Relaxed point defects in Ag2Mo2O7 (P-1)

Each is one defect in a periodic cell, named by the atoms that it adds and removes. Nearby atoms may have rearranged, and its site needn't be the most stable one. Unless it was free, the lattice is the bulk crystal's, which may come from another functional.

One O vacancy (Ag16Mo16O55), relaxed in r2SCAN:
87
Lattice="-4.925 4.7682 -7.248 6.9874 4.7628 -7.2347 10.7318 -4.3533 -14.3895" pbc="T T T"
Mo 11.13 3.989 -26.92
O 13.004 4.328 -26.733
O 10.637 4.61 -25.338
O 13.465 3.278 -23.71
O 8.871 6.288 -23.08
O 15.067 1.263 -22.732
O 9.1 1.441 -22.687
O 10.872 3.51 -22.107
Mo 10.738 1.828 -21.921
O 12.647 1.372 -21.615
O 6.655 1.455 -21.6
Mo 8.417 6.039 -21.308
O 8.316 4.353 -21.102
O 10.3 1.576 -20.18
Ag 13.663 2.268 -19.893
Ag 7.715 2.373 -19.894
Mo 5.687 6.29 -19.72
Mo 10.126 -0.719 -19.595
O 12.001 -0.471 -19.484
O 5.694 4.584 -19.518
O 7.621 6.649 -19.54
Ag 5.103 2.627 -18.359
Ag 11.106 2.501 -18.303
O 5.377 6.968 -18.104
O 9.627 -0.094 -18.023
O 8.69 2.927 -18.003
Ag 7.086 0.354 -17.763
Ag 13.147 0.425 -17.752
O 6.401 3.663 -16.718
O 12.347 -1.426 -16.52
Mo 8.079 3.032 -16.363
Ag 4.41 0.691 -16.258
Ag 10.608 0.506 -16.134
O 3.624 8.471 -15.88
O 7.911 1.325 -15.806
O 3.853 3.524 -15.7
O 9.552 3.798 -15.604
O 5.555 5.725 -15.046
O 9.696 -1.301 -14.901
Mo 5.4 4.055 -14.789
Mo 9.677 -2.985 -14.687
O 5.385 1.595 -14.516
O 11.405 1.685 -14.429
O 7.203 3.475 -14.391
O 1.295 3.706 -14.446
Mo 3.099 8.195 -14.166
O 3.075 6.506 -13.996
Mo 7.167 1.229 -13.77
O 7.327 -0.446 -13.661
O 3.013 1.737 -13.34
O 8.965 1.806 -13.229
O 4.821 3.903 -13.127
O 9.189 -3.224 -12.96
Ag 2.361 4.63 -12.731
Ag 8.287 4.551 -12.681
Mo 4.798 1.427 -12.53
O 0.421 6.634 -12.358
O 4.657 -0.237 -12.204
O 6.634 1.9 -12.033
Ag 5.622 4.711 -11.121
Ag -0.34 4.762 -11.126
O 4.219 2.259 -10.987
O 7.458 -1.674 -10.807
O 3.153 5.338 -10.811
Ag 1.862 2.669 -10.676
Ag 7.793 2.725 -10.438
O 5.083 -1.291 -9.359
O 0.776 5.659 -9.38
O 7.06 0.645 -9.347
Mo 6.997 -1.059 -9.225
Mo 2.653 5.919 -9.229
Ag 5.171 2.798 -9.112
Ag -0.81 2.911 -9.026
O 2.463 3.583 -8.712
O 4.445 0.988 -7.761
Mo 4.366 -0.69 -7.541
O 6.114 3.743 -7.265
O 0.111 3.787 -7.25
Mo 2.002 3.358 -6.983
O 1.858 1.673 -6.801
O 3.65 3.758 -6.183
O -2.298 3.922 -6.087
O 3.782 -0.894 -5.858
O -0.691 1.928 -5.063
O 2.179 0.609 -3.549
O -0.233 0.879 -2.149
Mo 1.61 1.21 -1.994
